Relaxed surfaces of Ni4B3 (Pnma)

Miller indices refer to the conventional cell with roughly a = 11.9 Å, b = 3.0 Å, c = 6.5 Å. A slab's termination, or an adsorbate's site, needn't be the most stable one. Unless it was free, the lattice is the bulk crystal's, which may come from another functional.

A (013) slab (72 B and 96 Ni atoms), relaxed in r2SCAN:
168
Lattice="11.0635 0 0 0 11.8347 0 0 0 23.7095" pbc="T T F"
Ni 3.236 1.848 7.247
Ni 8.768 4.069 7.247
B 3.448 6.386 7.202
B 8.98 11.366 7.202
Ni 7.082 2.337 7.264
B 5.171 2.757 7.319
B 10.702 3.16 7.319
Ni 1.551 3.58 7.264
Ni 1.55 7.447 7.253
Ni 7.081 10.305 7.253
B 9.084 6.137 7.39
B 3.552 11.615 7.39
B 1.892 0.246 7.5
B 7.52 0.441 7.511
Ni 5.367 0.645 7.517
Ni 10.899 5.272 7.517
B 1.988 5.477 7.511
B 7.424 5.672 7.5
Ni 5.497 6.527 7.467
Ni 11.029 11.225 7.467
Ni 3.862 8.288 7.661
Ni 9.394 9.464 7.661
Ni 9.397 1.51 7.856
Ni 3.865 4.407 7.856
B 5.821 8.571 7.887
B 0.289 9.181 7.887
Ni 7.719 7.639 7.987
Ni 2.187 10.113 7.987
Ni 0.808 1.675 8.547
Ni 6.34 4.242 8.547
Ni 10.129 7.349 8.705
Ni 4.598 10.403 8.705
B 2.682 2.948 8.828
B 8.213 2.969 8.828
B 0.941 6.384 8.806
B 6.473 11.368 8.806
B 6.634 6.234 9.08
B 1.102 11.518 9.08
B 10.428 0.324 9.218
Ni 4.701 2.393 9.169
Ni 10.233 3.524 9.169
B 4.896 5.593 9.218
Ni 2.978 6.545 9.233
Ni 8.51 11.207 9.233
Ni 2.997 0.57 9.309
Ni 8.529 5.348 9.309
B 5.097 0.452 9.539
B 10.629 5.465 9.539
Ni 1.32 8.349 9.466
B 3.291 8.817 9.494
B 8.822 8.935 9.494
Ni 6.852 9.403 9.466
Ni 7.009 1.422 9.664
Ni 1.477 4.495 9.664
Ni 5.215 7.625 9.772
Ni 10.747 10.127 9.772
Ni 9.438 1.733 10.512
Ni 3.906 4.184 10.512
Ni 7.65 7.357 10.583
Ni 2.119 10.395 10.583
Ni 2.289 2.391 10.743
B 0.35 2.892 10.681
B 5.882 3.025 10.681
Ni 7.821 3.526 10.743
B 9.594 6.399 10.681
B 4.063 11.353 10.681
B 4.196 6.185 10.839
B 9.728 11.567 10.839
Ni 0.594 0.63 10.927
Ni 6.126 5.287 10.927
Ni 0.598 6.537 10.948
Ni 6.13 11.215 10.948
B 8.027 0.297 11.078
B 2.495 5.621 11.078
Ni 9.951 8.286 11.144
Ni 4.419 9.466 11.144
B 2.67 0.474 11.325
B 8.202 5.443 11.325
B 0.837 8.806 11.344
B 6.369 8.946 11.344
Ni 4.583 1.42 11.451
Ni 10.115 4.497 11.451
Ni 2.796 7.673 11.485
Ni 8.328 10.079 11.485
Ni 7.005 1.755 12.225
Ni 1.473 4.162 12.225
Ni 5.218 7.337 12.258
Ni 10.75 10.415 12.258
B 8.964 2.889 12.365
B 3.432 3.029 12.365
B 7.131 6.391 12.384
B 1.599 11.361 12.384
Ni 10.914 2.369 12.565
Ni 5.382 3.548 12.565
B 1.775 6.214 12.631
B 7.306 11.538 12.631
Ni 9.203 0.62 12.762
Ni 3.671 5.298 12.762
Ni 9.207 6.548 12.783
Ni 3.676 11.204 12.783
B 5.605 0.268 12.87
B 0.073 5.649 12.87
B 0.207 0.482 13.029
B 5.739 5.435 13.029
Ni 7.512 8.309 12.966
B 9.451 8.809 13.028
B 3.919 8.943 13.028
Ni 1.981 9.443 12.966
Ni 2.151 1.44 13.126
Ni 7.683 4.478 13.126
Ni 0.364 7.651 13.198
Ni 5.895 10.101 13.198
Ni 4.586 1.707 13.938
Ni 10.118 4.21 13.938
Ni 2.793 7.339 14.046
Ni 8.324 10.413 14.046
Ni 8.481 2.432 14.243
B 6.511 2.9 14.215
B 0.979 3.018 14.215
Ni 2.949 3.486 14.243
B 4.704 6.369 14.171
B 10.236 11.383 14.171
Ni 6.804 6.487 14.4
Ni 1.273 11.265 14.4
Ni 6.823 0.628 14.476
Ni 1.291 5.289 14.476
B 10.437 6.242 14.491
Ni 5.1 8.311 14.541
Ni 10.632 9.441 14.541
B 4.905 11.51 14.491
B 3.168 0.317 14.63
B 8.699 5.601 14.63
B 8.86 0.466 14.904
B 3.329 5.451 14.904
B 1.588 8.886 14.882
B 7.12 8.866 14.882
Ni 10.735 1.431 15.004
Ni 5.204 4.486 15.004
Ni 8.993 7.593 15.162
Ni 3.462 10.159 15.162
Ni 2.082 1.721 15.723
Ni 7.614 4.196 15.723
B 3.98 2.654 15.823
B 9.512 3.264 15.823
Ni 0.404 7.427 15.854
Ni 5.936 10.325 15.854
Ni 5.939 2.371 16.048
Ni 0.407 3.547 16.048
Ni 4.304 0.61 16.243
Ni 9.836 5.307 16.243
B 7.909 6.163 16.209
B 2.281 6.358 16.199
Ni 4.434 6.563 16.193
Ni 9.966 11.189 16.193
B 7.813 11.394 16.199
B 2.377 11.589 16.209
B 0.717 0.22 16.32
B 6.249 5.697 16.32
Ni 2.719 8.254 16.445
B 4.631 8.675 16.391
B 10.162 9.077 16.391
Ni 8.251 9.498 16.445
B 6.353 0.469 16.507
Ni 8.252 1.53 16.457
Ni 2.72 4.388 16.457
B 0.821 5.448 16.507
Ni 6.565 7.766 16.462
Ni 1.034 9.986 16.462

A (100) slab (12 B and 16 Ni atoms), relaxed in r2SCAN with the first 10 atoms held:
28
Lattice="2.9813 0 0 0 6.5123 0 0 0 25.1996" pbc="T T F"
B 2.236 6.103 10.834
B 0.745 3.114 11.003
Ni 2.236 1.634 11.131
Ni 2.236 4.36 11.992
Ni 0.745 6.464 12.292
Ni 0.745 2.487 12.907
B 2.236 1.205 13.405
B 0.745 4.461 13.582
Ni 2.236 5.743 14.08
Ni 2.236 3.208 14.695
Ni 0.745 0.789 7.042
B 2.236 1.875 7.692
B 0.745 5.407 7.873
Ni 2.236 3.992 8.026
Ni 2.236 6.504 8.738
Ni 0.745 2.138 9.081
Ni 0.745 4.86 9.932
B 2.236 3.399 10.036
B 0.745 0.395 10.268
Ni 0.745 1.084 14.997
Ni 0.745 4.904 15.796
B 2.236 6.4 15.982
B 0.745 2.817 16.137
B 2.236 3.693 16.795
B 0.745 0.161 17.035
Ni 2.236 1.602 17.05
Ni 2.236 5.525 17.768
Ni 0.745 3.451 18.033

A (001) slab (48 B and 64 Ni atoms), relaxed in r2SCAN with the first 38 atoms held:
112
Lattice="5.9626 0 0 0 11.8347 0 0 0 27.0045" pbc="T T F"
B 0.745 5.449 11.158
B 3.727 5.449 11.158
B 0.745 0.3 11.425
B 3.727 0.3 11.425
Ni 0.745 3.545 11.785
Ni 3.727 3.545 11.785
Ni 0.745 7.375 12.119
Ni 3.727 7.375 12.119
B 2.236 8.964 12.221
B 5.217 8.964 12.221
Ni 2.236 5.321 12.638
Ni 5.217 5.321 12.638
Ni 2.236 11.238 12.65
Ni 5.217 11.238 12.65
B 2.236 3.047 13.067
B 5.217 3.047 13.067
Ni 0.745 1.457 13.168
Ni 3.727 1.457 13.168
Ni 0.745 9.462 13.502
Ni 3.727 9.462 13.502
B 0.745 6.217 13.862
B 3.727 6.217 13.862
B 0.745 11.367 14.13
B 3.727 11.367 14.13
Ni 2.236 7.675 14.224
Ni 5.217 7.675 14.224
Ni 0.745 4.16 14.32
Ni 3.727 4.16 14.32
B 2.236 0.468 14.414
B 5.217 0.468 14.414
B 2.236 5.618 14.681
B 5.217 5.618 14.681
Ni 2.236 2.373 15.041
Ni 5.217 2.373 15.041
Ni 2.236 10.377 15.375
Ni 5.217 10.377 15.375
B 0.745 8.788 15.477
B 3.727 8.788 15.477
Ni 0.745 9.507 7.117
B 3.727 6.412 7.427
B 0.745 6.526 7.42
B 3.727 1.031 7.474
B 0.745 11.428 7.595
B 2.213 5.742 7.699
B 5.24 5.742 7.699
B 2.227 0.412 7.765
B 5.226 0.412 7.765
Ni 2.323 7.802 7.839
Ni 5.13 7.802 7.839
Ni 0.745 4.46 8.002
Ni 3.727 4.467 7.95
Ni 2.351 2.438 8.471
Ni 5.102 2.438 8.471
Ni 2.269 10.38 8.873
Ni 5.184 10.38 8.873
B 0.745 8.902 8.981
B 3.727 8.906 9.058
Ni 0.745 0.686 9.344
Ni 3.727 0.556 9.418
Ni 0.745 6.604 9.49
Ni 3.727 6.599 9.507
B 0.745 2.933 9.661
B 3.727 2.922 9.805
Ni 2.238 4.453 9.958
Ni 5.215 4.453 9.958
Ni 2.221 8.337 10.292
Ni 5.233 8.337 10.292
B 2.233 11.551 10.557
B 5.22 11.551 10.557
B 2.231 6.387 10.864
B 5.222 6.387 10.864
Ni 0.745 10.113 10.982
Ni 3.727 10.095 10.977
Ni 2.235 1.746 11.078
Ni 5.218 1.746 11.078
Ni 0.745 0.56 15.912
Ni 3.727 0.57 15.905
Ni 3.727 6.488 15.948
Ni 0.745 6.485 15.953
B 0.745 2.891 16.308
B 3.727 2.887 16.303
Ni 2.24 4.47 16.433
Ni 5.213 4.47 16.433
Ni 2.24 8.288 16.701
Ni 5.213 8.288 16.701
B 2.219 11.52 17.123
B 5.235 11.52 17.123
Ni 3.727 10.092 17.353
Ni 2.224 1.738 17.498
Ni 5.229 1.738 17.498
B 2.226 6.427 17.487
B 5.227 6.427 17.487
Ni 0.745 9.983 17.574
B 0.745 5.511 17.848
B 3.727 5.459 17.796
B 3.727 0.265 18.027
B 0.745 0.206 18.073
Ni 0.745 3.533 18.281
Ni 3.727 3.512 18.275
Ni 3.727 7.393 18.516
Ni 0.745 7.539 18.56
B 2.299 9.079 18.603
B 5.154 9.079 18.603
Ni 2.248 5.217 19.086
Ni 5.206 5.217 19.086
Ni 2.287 11.188 19.102
Ni 5.166 11.188 19.102
B 2.232 2.807 19.291
B 5.221 2.807 19.291
Ni 0.745 1.497 19.568
Ni 3.727 1.495 19.574
Ni 3.727 9.334 19.884

A (301) slab (48 B and 64 Ni atoms), relaxed in r2SCAN with the first 41 atoms held:
112
Lattice="2.9813 0 0 0 22.8417 0 0 0 27.2039" pbc="T T F"
B 0.745 22.737 11.127
Ni 0.745 6.996 11.169
B 2.236 5.484 11.301
Ni 0.745 1.933 11.574
Ni 0.745 9.773 11.845
B 2.236 8.195 12.046
Ni 2.236 17.799 12.189
B 2.236 19.859 12.193
Ni 0.745 15.758 12.311
Ni 0.745 4.42 12.361
B 0.745 13.377 12.376
Ni 2.236 0.39 12.728
B 2.236 2.771 12.663
Ni 2.236 11.729 12.679
B 0.745 19.131 12.846
Ni 0.745 21.191 12.85
B 0.745 7.953 12.993
Ni 2.236 6.375 13.194
Ni 2.236 14.215 13.466
B 0.745 10.664 13.738
Ni 2.236 9.153 13.87
B 2.236 16.253 13.912
Ni 0.745 2.034 14.075
Ni 0.745 17.607 14.15
B 0.745 22.786 14.163
Ni 2.236 4.111 14.263
Ni 2.236 19.684 14.338
B 2.236 21.774 14.251
B 0.745 5.465 14.501
Ni 0.745 12.566 14.543
B 2.236 11.054 14.675
Ni 0.745 7.503 14.948
Ni 0.745 15.343 15.219
B 2.236 13.765 15.42
Ni 2.236 0.527 15.563
B 2.236 2.587 15.567
Ni 0.745 9.99 15.735
B 0.745 18.947 15.75
Ni 0.745 21.328 15.685
B 2.236 8.341 16.038
Ni 2.236 17.299 16.053
B 0.745 22.332 7.093
B 2.236 0.173 7.2
Ni 2.236 21.014 7.266
Ni 0.745 6.5 7.385
B 2.236 10.718 7.405
B 0.745 11.302 7.375
B 2.236 5.269 7.546
Ni 0.745 13.728 7.468
Ni 2.236 15.996 7.53
Ni 2.236 8.606 7.703
Ni 0.745 1.384 7.8
B 0.745 17.201 8.054
Ni 0.745 19.2 8.164
Ni 0.745 4.221 8.439
B 2.236 2.577 8.632
B 2.236 14.319 8.667
Ni 2.236 12.231 8.829
B 0.745 7.927 8.883
Ni 0.745 10.19 9.087
Ni 0.745 21.585 9.093
B 2.236 20.117 9.175
Ni 2.236 6.204 9.33
Ni 2.236 17.723 9.387
B 0.745 2.378 9.526
B 0.745 13.543 9.458
Ni 0.745 15.616 9.465
Ni 2.236 0.826 9.871
Ni 2.236 8.622 10.122
B 0.745 5.078 10.37
Ni 2.236 3.581 10.469
B 2.236 10.692 10.54
Ni 0.745 19.332 10.722
Ni 0.745 12.057 10.792
B 0.745 17.223 10.799
Ni 2.236 14.118 10.915
B 2.236 16.202 10.878
Ni 2.236 21.4 10.934
Ni 2.236 5.951 16.101
B 0.745 1.852 16.227
Ni 0.745 3.934 16.219
B 0.745 13.521 16.367
Ni 2.236 11.971 16.583
Ni 2.236 19.797 16.87
B 0.745 16.262 17.105
Ni 2.236 14.779 17.205
B 2.236 21.801 17.336
Ni 0.745 7.62 17.361
Ni 0.745 0.289 17.476
B 0.745 5.568 17.593
Ni 2.236 9.635 17.638
Ni 2.236 2.372 17.654
B 2.236 4.548 17.685
Ni 0.745 18.13 17.852
B 0.745 11.011 18.002
B 2.236 16.698 18.094
Ni 0.745 13.189 18.366
Ni 0.745 20.913 18.655
Ni 0.745 3.943 18.875
Ni 2.236 6.202 18.959
Ni 0.745 15.57 19.098
B 0.745 1.554 19.172
Ni 2.236 11.535 19.209
B 2.236 14.084 19.204
B 2.236 19.7 19.212
Ni 2.236 0.122 19.296
B 2.236 8.213 19.375
B 0.745 7.488 19.488
Ni 0.745 9.52 19.536
B 0.745 19.117 19.682
Ni 2.236 17.757 19.79
Ni 2.236 2.421 20.122

A (201) slab (36 B and 48 Ni atoms), relaxed in r2SCAN with the first 35 atoms held:
84
Lattice="2.9813 0 0 0 17.5982 0 0 0 27.7063" pbc="T T F"
Ni 0.745 0.041 11.282
Ni 0.745 8.831 11.274
B 2.236 3.781 11.369
Ni 2.236 10.857 11.546
Ni 0.745 5.065 11.863
B 2.236 13.206 11.938
Ni 0.745 14.882 11.957
B 2.236 1.05 12.372
Ni 2.236 7.066 12.445
Ni 0.745 2.637 12.478
B 2.236 9.135 12.76
B 0.745 10.144 12.868
Ni 0.745 12.213 13.183
Ni 2.236 16.642 13.15
B 0.745 0.631 13.256
Ni 2.236 4.397 13.671
B 0.745 6.073 13.69
Ni 2.236 14.214 13.765
Ni 0.745 8.422 14.082
Ni 2.236 1.64 14.346
B 0.745 15.498 14.259
Ni 2.236 10.448 14.354
B 0.745 3.149 14.506
B 2.236 12.469 14.753
Ni 2.236 6.686 14.92
Ni 0.745 17.413 15.087
B 0.745 11.63 15.255
B 2.236 3.352 15.501
Ni 0.745 4.861 15.661
B 2.236 8.601 15.749
Ni 0.745 13.651 15.653
Ni 2.236 15.677 15.925
Ni 0.745 9.884 16.242
B 2.236 0.428 16.318
Ni 0.745 2.104 16.337
B 2.236 16.599 7.418
Ni 0.745 0.26 7.474
B 2.236 13.814 8.035
Ni 0.745 15.426 8.096
Ni 2.236 2.286 8.183
B 2.236 4.416 8.32
B 0.745 5.031 8.412
B 0.745 13.331 8.419
Ni 0.745 7.293 8.947
Ni 2.236 11.911 8.863
B 0.745 1.379 9.208
Ni 2.236 17.218 9.332
Ni 2.236 9.482 9.378
Ni 0.745 3.568 9.839
B 0.745 10.755 9.832
Ni 2.236 5.615 10.002
Ni 2.236 14.459 9.974
B 0.745 15.894 10.131
B 2.236 7.691 10.263
Ni 2.236 1.834 10.562
Ni 0.745 12.624 10.717
B 0.745 6.798 10.882
B 2.236 16.136 11.133
B 2.236 5.864 16.738
Ni 0.745 7.447 16.822
Ni 2.236 11.86 16.764
B 2.236 13.983 17.219
B 0.745 15.003 17.309
Ni 2.236 3.879 17.539
Ni 0.745 17.062 17.479
B 0.745 5.444 17.619
Ni 2.236 9.154 18.032
Ni 2.236 1.384 18.136
B 0.745 10.878 18.134
Ni 0.745 13.17 18.278
Ni 2.236 6.514 18.671
B 0.745 2.661 18.753
Ni 2.236 15.365 18.773
B 0.745 7.998 18.881
Ni 2.236 11.439 19.243
Ni 0.745 4.716 19.503
B 0.745 16.515 19.542
B 2.236 17.251 19.572
Ni 0.745 0.903 19.975
Ni 2.236 2.943 20.04
B 2.236 8.262 19.997
Ni 0.745 9.591 20.019
B 2.236 5.429 20.479
Ni 0.745 6.909 20.615

A (311) slab (60 B and 80 Ni atoms), relaxed in r2SCAN:
140
Lattice="7.1622 0 0 -3.4394 14.3594 0 0 0 25.0148" pbc="T T F"
Ni 4.332 0.28 7.002
Ni 6.531 1.452 7.222
Ni 0.497 3.783 7.442
B 2.645 13.844 7.437
B -0.753 13.686 7.53
Ni 4.034 7.11 7.58
B -0.117 10.534 7.595
Ni 0.815 12.291 7.576
B 5.765 3.252 7.744
Ni 2.525 5.165 7.658
B 3.781 10.549 7.725
Ni -1.665 11.82 7.727
B 2.357 3.185 7.83
Ni -1.807 9.326 7.762
B 4.79 1.851 8.112
B 1.066 2.005 8.106
B 3.383 8.89 8.202
B 0.102 8.97 8.368
Ni 1.792 10.175 8.376
Ni 3.132 12.234 8.444
B 0.808 5.658 8.536
Ni 1.684 7.597 8.539
Ni -2.619 14.226 8.525
Ni 2.872 1.301 8.713
Ni -0.791 7.138 8.743
B 4.508 5.752 8.847
Ni 4.01 3.578 8.922
Ni -0.942 4.743 9.022
Ni 1.938 14.314 9.325
Ni -0.416 13.206 9.374
Ni 6.434 2.341 9.537
B 1.422 12.161 9.528
B -2.251 12.342 9.612
Ni 1.452 3.578 9.71
B -1.282 8.935 9.673
Ni -0.339 10.777 9.688
B 1.134 1.527 9.897
Ni 2.776 5.652 9.866
Ni 4.149 7.726 9.916
B 2.546 9.003 9.864
Ni 4.239 10.302 9.856
B 4.475 1.78 9.952
B 3.619 0.327 10.525
B 6.943 0.51 10.492
B 2.189 7.394 10.615
Ni 0.581 8.666 10.577
Ni 0.419 6.083 10.726
B -1.153 7.476 10.763
Ni 1.939 10.704 10.814
B -0.328 4.068 10.899
Ni 3.227 12.78 10.909
Ni 5.063 5.609 10.985
Ni -1.828 14.16 11.042
B 3.26 4.175 11.086
Ni 2.74 2.09 11.26
Ni 5.031 3.195 11.318
Ni -1.649 11.723 11.469
Ni 0.709 12.777 11.54
Ni 5.231 0.775 11.726
Ni 0.205 2.096 11.823
Ni -1.575 9.287 11.78
B 0.161 10.705 11.769
B 3.733 10.827 11.868
Ni 1.482 4.16 12.038
B 4.614 7.411 11.955
Ni 3.051 8.774 12.03
B 1.287 7.481 12.148
B 7.075 0.026 12.238
Ni 2.884 6.189 12.208
B 3.252 0.234 12.256
Ni -0.685 7.178 12.807
B -1.053 13.133 12.759
B 2.286 13.341 12.777
B 0.911 5.886 12.867
Ni -0.852 4.593 12.984
Ni 0.717 9.207 12.977
B 5.628 2.54 13.146
B 4.747 5.956 13.06
B 2.038 2.662 13.245
Ni 3.773 4.081 13.235
Ni 1.994 11.271 13.192
Ni 4.13 12.592 13.288
Ni 1.489 0.59 13.474
Ni 3.848 1.644 13.546
Ni 4.329 10.172 13.697
Ni -0.541 11.277 13.755
B -1.061 9.192 13.929
Ni 4.297 7.758 14.03
Ni 0.587 13.566 13.973
Ni 6.134 0.587 14.106
B 2.526 9.299 14.116
Ni 0.259 2.663 14.2
B 3.352 5.891 14.252
Ni 1.78 7.284 14.289
Ni 1.618 4.701 14.438
B 0.009 5.973 14.4
B 2.417 12.857 14.523
B -1.421 13.04 14.489
Ni 5.212 5.641 15.098
Ni -0.577 7.715 15.148
B -2.276 11.587 15.063
B 1.064 11.841 15.118
Ni 5.122 3.065 15.159
B -0.347 4.364 15.151
Ni 2.538 2.59 15.327
B 3.481 4.432 15.342
Ni 0.746 9.789 15.305
B 4.45 1.025 15.403
B 0.776 1.206 15.487
Ni 2.927 11.026 15.478
Ni 2.615 0.161 15.641
Ni -3.179 13.412 15.69
Ni 3.14 8.624 15.993
Ni -1.812 9.789 16.092
B 4.853 7.615 16.168
Ni 2.989 6.229 16.272
Ni -0.674 12.066 16.302
Ni 0.514 5.77 16.475
B 1.39 7.709 16.479
Ni 1.378 13.501 16.489
Ni 6.228 1.133 16.57
Ni 0.406 3.192 16.639
B 2.096 4.398 16.647
B 5.977 4.477 16.813
B 1.133 11.362 16.909
B -2.592 11.516 16.902
B -0.159 10.182 17.185
Ni 3.864 1.547 17.288
B 5.579 2.818 17.29
Ni 4.006 4.041 17.252
B 3.596 10.115 17.271
Ni 1.384 1.076 17.439
B 2.315 2.833 17.42
Ni 5.327 6.257 17.435
Ni -0.327 8.202 17.356
B -0.488 14.04 17.485
Ni 1.701 9.584 17.573
B 3.277 13.883 17.578
Ni 2.83 11.915 17.793
Ni -2.134 13.087 18.013

A (302) slab (60 B and 80 Ni atoms), relaxed in r2SCAN with the first 54 atoms held:
140
Lattice="2.9813 0 0 0 30.6907 0 0 0 27.3077" pbc="T T F"
Ni 0.745 16.427 11.538
B 2.236 11.946 11.555
B 2.236 24.088 11.724
B 0.745 27.156 11.667
B 2.236 7.799 11.787
Ni 0.745 13.602 11.813
Ni 2.236 2.979 12.012
B 0.745 8.783 12.038
B 0.745 23.185 12.101
B 2.236 20.117 12.158
Ni 2.236 0.155 12.288
B 0.745 4.636 12.27
Ni 0.745 10.785 12.645
B 0.745 1.625 12.662
B 2.236 17.271 12.761
Ni 0.745 21.317 12.83
Ni 0.745 25.129 12.784
Ni 0.745 28.933 12.761
Ni 0.745 6.905 12.994
Ni 0.745 18.827 13.092
Ni 2.236 15.174 13.245
Ni 2.236 27.095 13.342
Ni 2.236 12.683 13.507
Ni 2.236 5.067 13.576
Ni 2.236 8.871 13.553
B 0.745 16.73 13.576
B 2.236 1.684 13.675
Ni 2.236 23.215 13.692
Ni 0.745 3.155 14.049
B 2.236 29.364 14.066
B 2.236 10.815 14.236
B 0.745 13.883 14.178
Ni 0.745 0.33 14.324
B 2.236 25.217 14.299
Ni 2.236 20.398 14.524
B 0.745 26.201 14.549
B 0.745 9.912 14.612
B 2.236 6.844 14.669
Ni 2.236 17.573 14.799
B 0.745 22.054 14.782
B 0.745 19.043 15.173
Ni 0.745 28.203 15.156
B 2.236 3.998 15.272
Ni 0.745 8.044 15.341
Ni 0.745 11.856 15.295
Ni 0.745 15.66 15.272
Ni 0.745 24.323 15.506
Ni 0.745 5.554 15.603
Ni 2.236 1.901 15.756
Ni 2.236 13.823 15.853
Ni 2.236 30.102 16.018
B 0.745 3.457 16.087
Ni 2.236 22.485 16.087
Ni 2.236 26.289 16.064
Ni 2.236 29.525 7.089
Ni 2.236 26.779 7.313
B 0.745 0.293 7.436
B 0.745 28.097 7.503
B 2.236 15.944 7.554
Ni 0.745 6.717 7.824
B 2.236 13.133 7.777
Ni 0.745 17.168 7.774
Ni 0.745 24.839 7.846
B 0.745 12.582 8.104
Ni 0.745 14.69 8.075
Ni 0.745 2.662 8.203
Ni 2.236 11.141 8.329
Ni 2.236 0.841 8.505
Ni 2.236 8.683 8.492
Ni 2.236 4.723 8.616
Ni 2.236 22.99 8.567
B 2.236 28.205 8.651
Ni 2.236 19.012 8.761
B 2.236 25.27 9.006
B 2.236 6.73 9.102
Ni 0.745 29.638 9.071
B 0.745 9.837 9.156
B 2.236 21.028 9.218
B 0.745 21.939 9.29
Ni 0.745 26.947 9.338
B 2.236 2.763 9.512
B 0.745 5.726 9.536
Ni 2.236 16.31 9.546
B 0.745 18.027 9.68
Ni 2.236 13.474 9.791
B 0.745 14.871 10.154
Ni 0.745 24.081 10.218
Ni 0.745 7.737 10.255
Ni 0.745 11.559 10.265
B 2.236 30.547 10.266
Ni 0.745 3.899 10.36
Ni 0.745 20.191 10.396
Ni 0.745 1.384 10.571
Ni 2.236 28.457 10.772
Ni 2.236 9.704 10.866
Ni 2.236 25.963 11.001
Ni 2.236 18.354 11.097
Ni 2.236 22.126 11.061
B 0.745 30.004 11.078
Ni 2.236 5.823 11.151
B 2.236 14.967 11.174
Ni 2.236 9.93 16.144
B 2.236 19.137 16.201
Ni 0.745 20.554 16.542
B 2.236 16.02 16.595
B 2.236 28.233 16.71
B 0.745 0.595 16.767
Ni 0.745 17.744 16.799
B 2.236 11.979 16.914
Ni 2.236 7.076 17.021
B 0.745 12.966 17.141
B 2.236 24.175 17.221
B 0.745 27.24 17.211
Ni 2.236 4.352 17.28
B 0.745 8.769 17.357
Ni 0.745 14.973 17.586
B 0.745 5.805 17.7
Ni 0.745 29.263 17.705
Ni 0.745 2.426 17.844
Ni 0.745 11.017 17.831
Ni 0.745 25.349 17.846
Ni 0.745 22.849 18.042
B 2.236 21.415 18.204
Ni 2.236 0.543 18.251
Ni 2.236 19.309 18.309
Ni 2.236 9.163 18.538
Ni 2.236 16.826 18.49
B 0.745 20.832 18.565
Ni 2.236 27.476 18.566
Ni 2.236 13.158 18.657
B 2.236 5.907 18.831
B 2.236 3.039 18.912
B 0.745 17.943 18.927
Ni 0.745 7.219 19.05
Ni 0.745 4.461 19.247
B 2.236 29.487 19.455
B 0.745 14.178 19.585
B 0.745 29.743 19.666
B 2.236 14.905 19.791
Ni 0.745 16.106 20.141
